Relaxed structures from a DFT study of one Fe atom on free-standing monolayer 1H-WSe2 with one W vacancy

They can include metastable forms and reference structures, such as a clean host or a free molecule. Learned potentials proposed many of the starting structures, and made any amorphous part.

A slab (FeSe54W26), relaxed in r2SCAN+rVV10:
81
Lattice="14.8463 8.5715 0 -14.8463 8.5715 0 0 0 17" pbc="T T F"
Se -4.949 4.745 6.836
Se -1.653 4.744 6.829
Se 4.942 4.737 6.833
Se 1.643 4.752 6.824
Se -9.877 7.582 6.821
Se -6.595 7.6 6.834
Se -3.3 7.601 6.831
Se -0.005 7.601 6.836
Se 3.294 7.597 6.835
Se 6.593 7.594 6.831
Se 9.892 7.596 6.829
Se -11.566 10.449 6.845
Se 4.947 10.448 6.834
Se 8.242 10.449 6.836
Se -8.254 10.455 6.832
Se -4.953 10.457 6.835
Se -1.652 10.46 6.833
Se 1.645 10.457 6.832
Se 11.529 10.463 6.822
Se -6.606 13.311 6.837
Se -3.315 13.309 6.824
Se -0.007 13.328 6.845
Se 3.321 13.299 6.821
Se 6.606 13.306 6.833
Se -0.008 1.851 6.883
Se -1.627 16.19 6.883
Se 1.655 16.164 6.877
W -1.701 2.847 8.5
W 1.631 2.87 8.5
W -6.598 5.695 8.5
W -3.296 5.702 8.5
W -0.002 5.693 8.5
W 3.292 5.691 8.5
W 6.589 5.693 8.5
W -11.503 8.522 8.5
W 4.946 8.544 8.5
W 8.239 8.54 8.5
W -8.248 8.55 8.5
W -4.947 8.552 8.5
W -1.656 8.555 8.5
W 1.646 8.555 8.5
W 11.51 8.585 8.5
W -9.902 11.404 8.5
W -6.606 11.404 8.5
W -3.303 11.411 8.5
W -0.002 11.41 8.5
W 3.297 11.404 8.5
W 6.595 11.403 8.5
W 9.892 11.408 8.5
W 1.694 14.237 8.5
W -4.951 14.263 8.5
W -1.691 14.26 8.5
W 4.958 14.257 8.5
Fe 0.148 17.034 8.5
Se -0.008 1.849 10.116
Se -1.627 16.189 10.117
Se 1.655 16.164 10.123
Se -4.949 4.745 10.165
Se -1.652 4.743 10.172
Se 4.942 4.737 10.166
Se 1.643 4.752 10.176
Se -9.877 7.582 10.179
Se -6.595 7.6 10.166
Se -3.3 7.601 10.169
Se -0.005 7.601 10.163
Se 3.294 7.597 10.165
Se 6.593 7.594 10.169
Se 9.892 7.596 10.172
Se -11.566 10.449 10.155
Se 4.947 10.448 10.165
Se 8.242 10.449 10.165
Se -8.254 10.455 10.168
Se -4.953 10.457 10.165
Se -1.652 10.46 10.166
Se 1.645 10.457 10.168
Se 11.529 10.463 10.179
Se -6.606 13.311 10.163
Se -3.315 13.309 10.176
Se -0.007 13.328 10.155
Se 3.321 13.299 10.179
Se 6.606 13.305 10.167

A slab (FeSe54W26), relaxed in r2SCAN+rVV10:
81
Lattice="14.8463 8.5715 0 -14.8463 8.5715 0 0 0 17" pbc="T T F"
Se 3.306 1.922 6.819
Se -8.262 4.773 6.837
Se -4.963 4.769 6.834
Se -1.662 4.775 6.822
Se 1.625 4.767 6.827
Se 4.925 4.778 6.836
Se 8.216 4.767 6.833
Se -9.901 7.629 6.828
Se -6.609 7.625 6.83
Se -3.313 7.627 6.837
Se -0.018 7.631 6.838
Se 3.273 7.631 6.833
Se 6.566 7.632 6.834
Se 9.841 7.617 6.822
Se -8.259 10.483 6.836
Se -4.966 10.481 6.835
Se -1.665 10.494 6.834
Se 1.627 10.497 6.835
Se 4.927 10.489 6.835
Se 8.226 10.489 6.832
Se 11.532 10.48 6.846
Se -3.346 13.335 6.827
Se 3.293 13.345 6.827
Se -0.015 13.377 6.848
Se -0.014 1.848 6.902
Se 13.141 7.629 6.865
Se -13.22 7.66 6.877
W -1.661 2.897 8.501
W 1.689 2.872 8.5
W 4.937 2.87 8.5
W -9.913 5.726 8.5
W -6.609 5.726 8.501
W -3.31 5.716 8.501
W -0.022 5.718 8.501
W 3.269 5.728 8.5
W 6.573 5.728 8.501
W 9.859 5.721 8.501
W -11.518 8.618 8.499
W -8.252 8.573 8.5
W -4.965 8.576 8.501
W -1.667 8.589 8.501
W 1.631 8.589 8.501
W 4.92 8.584 8.501
W 8.215 8.584 8.501
W 11.469 8.552 8.501
Fe 14.623 8.611 8.5
W -6.615 11.436 8.501
W -3.319 11.437 8.501
W 3.28 11.445 8.501
W 6.581 11.438 8.501
W 9.874 11.438 8.501
W -0.021 11.453 8.501
W -1.717 14.284 8.501
W 1.671 14.309 8.5
Se -0.013 1.848 10.098
Se 13.142 7.629 10.136
Se -13.222 7.661 10.121
Se 3.306 1.921 10.18
Se -8.262 4.773 10.164
Se -4.964 4.77 10.168
Se -1.662 4.776 10.18
Se 1.625 4.766 10.174
Se 4.925 4.778 10.165
Se 8.216 4.767 10.169
Se -9.902 7.63 10.172
Se -6.609 7.625 10.171
Se -3.312 7.627 10.165
Se -0.018 7.631 10.163
Se 3.273 7.631 10.169
Se 6.566 7.632 10.168
Se 9.841 7.617 10.181
Se -8.259 10.483 10.165
Se -4.966 10.481 10.167
Se -1.665 10.494 10.168
Se 1.627 10.497 10.167
Se 4.927 10.489 10.166
Se 8.226 10.489 10.17
Se 11.532 10.48 10.157
Se -3.345 13.335 10.176
Se 3.292 13.345 10.174
Se -0.015 13.378 10.153

A slab (FeSe54W26), relaxed in r2SCAN+rVV10:
81
Lattice="14.8463 8.5715 0 -14.8463 8.5715 0 0 0 17" pbc="T T F"
Se -0.001 1.915 6.844
Se -4.943 4.736 6.833
Se 4.941 4.736 6.833
Se -1.653 4.768 6.826
Se 1.651 4.767 6.826
Se -9.873 7.584 6.827
Se -6.593 7.591 6.833
Se -3.3 7.605 6.833
Se -0.001 7.611 6.835
Se 3.297 7.605 6.833
Se 6.59 7.591 6.833
Se 9.871 7.584 6.826
Se -11.564 10.444 6.845
Se -8.255 10.449 6.833
Se -4.957 10.45 6.833
Se 4.955 10.45 6.833
Se 8.253 10.449 6.833
Se 11.562 10.444 6.845
Se -1.651 10.461 6.833
Se 1.649 10.461 6.833
Se -6.612 13.303 6.835
Se -3.324 13.294 6.827
Se -0.001 13.329 6.846
Se 3.322 13.294 6.827
Se 6.609 13.303 6.835
Se -1.679 16.151 6.844
Se 1.677 16.151 6.845
W -1.644 2.88 8.499
W 1.642 2.88 8.499
W -6.59 5.688 8.5
W -3.301 5.702 8.5
W -0.001 5.706 8.5
W 3.299 5.702 8.5
W 6.588 5.688 8.5
W -11.512 8.52 8.5
W -8.239 8.544 8.5
W -4.95 8.549 8.501
W 4.948 8.549 8.501
W 8.237 8.544 8.5
W 11.51 8.52 8.499
W -1.652 8.559 8.501
W 1.65 8.559 8.501
W -9.903 11.403 8.5
W -6.608 11.399 8.5
W -3.309 11.399 8.5
W -0.001 11.411 8.5
W 3.307 11.399 8.501
W 6.606 11.399 8.5
W 9.901 11.403 8.5
W -1.694 14.246 8.5
W 1.692 14.246 8.5
W -4.963 14.255 8.5
W 4.961 14.255 8.5
Fe -0.001 17.12 8.499
Se -0.001 1.914 10.154
Se -4.943 4.736 10.168
Se 4.941 4.736 10.168
Se -1.653 4.767 10.173
Se 1.651 4.767 10.173
Se -9.873 7.584 10.173
Se -6.593 7.591 10.168
Se -3.3 7.604 10.168
Se -0.001 7.61 10.166
Se 3.298 7.604 10.168
Se 6.591 7.591 10.168
Se 9.871 7.584 10.173
Se -11.565 10.444 10.154
Se -8.256 10.449 10.168
Se -4.957 10.45 10.168
Se 4.955 10.45 10.168
Se 8.253 10.449 10.168
Se 11.563 10.444 10.153
Se -1.651 10.461 10.168
Se 1.649 10.461 10.168
Se -6.611 13.304 10.166
Se -3.323 13.295 10.173
Se -0.001 13.329 10.154
Se 3.321 13.295 10.174
Se 6.609 13.303 10.166
Se -1.679 16.152 10.154
Se 1.677 16.152 10.154

A slab (FeSe54W26), relaxed in r2SCAN+rVV10:
81
Lattice="14.8463 8.5715 0 -14.8463 8.5715 0 0 0 17" pbc="T T F"
Se 3.322 1.917 6.82
Se -1.642 4.749 6.821
Se 1.64 4.749 6.82
Se -8.245 4.764 6.836
Se -4.949 4.771 6.836
Se 4.947 4.771 6.836
Se 8.243 4.764 6.836
Se -9.885 7.614 6.82
Se -6.594 7.624 6.832
Se -3.295 7.616 6.834
Se -0.001 7.614 6.841
Se 3.292 7.616 6.834
Se 6.592 7.624 6.832
Se 9.883 7.615 6.82
Se -8.24 10.479 6.835
Se -4.943 10.477 6.835
Se -1.647 10.482 6.834
Se 1.645 10.482 6.834
Se 4.941 10.477 6.835
Se 8.238 10.479 6.835
Se 11.521 10.489 6.82
Se -3.316 13.335 6.82
Se 3.314 13.335 6.82
Se -0.001 13.359 6.845
Se -13.217 7.652 6.909
Se 13.216 7.653 6.91
Se -0.001 1.765 6.956
W -4.958 2.864 8.5
W -1.704 2.866 8.5
W 1.7 2.867 8.5
W 4.956 2.864 8.5
W -9.897 5.717 8.5
W -6.597 5.723 8.5
W -3.286 5.71 8.5
W -0.001 5.696 8.5
W 3.284 5.71 8.5
W 6.595 5.723 8.5
W 9.895 5.717 8.5
W -11.479 8.612 8.5
W -8.245 8.569 8.5
W -4.944 8.57 8.5
W -1.652 8.575 8.5
W 1.65 8.575 8.5
W 4.941 8.57 8.5
W 8.242 8.569 8.5
W 11.477 8.612 8.5
W -6.594 11.43 8.5
W -3.296 11.438 8.5
W -0.001 11.438 8.5
W 3.294 11.438 8.5
W 6.591 11.43 8.5
W -1.695 14.276 8.5
W 1.692 14.276 8.5
Fe 0 17.018 8.5
Se -0.001 1.765 10.044
Se -13.217 7.652 10.09
Se 13.216 7.653 10.089
Se 3.322 1.917 10.18
Se -1.642 4.749 10.179
Se 1.64 4.75 10.179
Se -8.245 4.764 10.164
Se -4.949 4.771 10.164
Se 4.947 4.771 10.164
Se 8.243 4.764 10.164
Se -9.885 7.614 10.18
Se -6.594 7.624 10.168
Se -3.295 7.616 10.166
Se -0.001 7.614 10.159
Se 3.292 7.616 10.166
Se 6.592 7.624 10.168
Se 9.883 7.615 10.18
Se -8.24 10.479 10.165
Se -4.943 10.477 10.164
Se -1.647 10.482 10.166
Se 1.645 10.482 10.166
Se 4.941 10.477 10.164
Se 8.237 10.479 10.165
Se 11.521 10.489 10.18
Se -3.316 13.335 10.18
Se 3.314 13.335 10.18
Se -0.001 13.359 10.155

A slab (Se54W26), relaxed in r2SCAN+rVV10:
80
Lattice="14.8463 8.5715 0 -14.8463 8.5715 0 0 0 17" pbc="T T F"
Se -0.001 1.942 6.842
Se -4.935 4.729 6.831
Se 4.933 4.729 6.831
Se -1.655 4.788 6.83
Se 1.653 4.787 6.831
Se -9.855 7.576 6.831
Se -6.585 7.584 6.831
Se -3.297 7.615 6.831
Se -0.001 7.624 6.832
Se 3.295 7.615 6.831
Se 6.583 7.584 6.831
Se 9.852 7.576 6.831
Se -8.265 10.445 6.831
Se -4.968 10.447 6.831
Se 4.966 10.447 6.831
Se 8.263 10.445 6.831
Se -1.65 10.471 6.831
Se 1.648 10.471 6.831
Se -6.623 13.297 6.832
Se -3.34 13.282 6.831
Se 3.338 13.282 6.831
Se 6.621 13.297 6.832
Se -1.703 16.137 6.843
Se 1.701 16.137 6.844
Se -11.589 10.429 6.858
Se 11.587 10.429 6.857
Se -0.001 13.358 6.858
W -1.609 2.889 8.499
W 1.607 2.889 8.499
W -6.581 5.68 8.5
W -3.307 5.716 8.5
W -0.001 5.725 8.5
W 3.305 5.716 8.5
W 6.579 5.68 8.5
W -11.521 8.485 8.499
W -8.224 8.542 8.5
W -4.95 8.549 8.5
W 4.948 8.549 8.5
W 8.222 8.542 8.5
W 11.519 8.485 8.499
W -1.65 8.571 8.5
W 1.648 8.571 8.5
W -9.916 11.396 8.5
W -6.619 11.395 8.5
W -3.318 11.387 8.5
W -0.001 11.425 8.5
W 3.316 11.387 8.5
W 6.617 11.395 8.5
W 9.914 11.396 8.5
W -4.979 14.246 8.5
W 4.977 14.246 8.5
W -1.719 14.271 8.499
W 1.717 14.271 8.499
Se -11.59 10.429 10.141
Se 11.588 10.429 10.141
Se -0.001 13.359 10.141
Se -0.001 1.942 10.155
Se -4.935 4.729 10.169
Se 4.933 4.729 10.169
Se -1.655 4.787 10.168
Se 1.653 4.787 10.168
Se -9.855 7.576 10.169
Se -6.585 7.584 10.169
Se -3.297 7.615 10.169
Se -0.001 7.623 10.168
Se 3.295 7.615 10.17
Se 6.583 7.584 10.169
Se 9.853 7.576 10.169
Se -8.265 10.445 10.169
Se -4.968 10.447 10.169
Se 4.966 10.447 10.17
Se 8.263 10.445 10.169
Se -1.65 10.471 10.169
Se 1.648 10.471 10.169
Se -6.623 13.297 10.168
Se -3.34 13.283 10.169
Se 3.338 13.283 10.169
Se 6.621 13.297 10.168
Se -1.702 16.138 10.154
Se 1.7 16.138 10.155
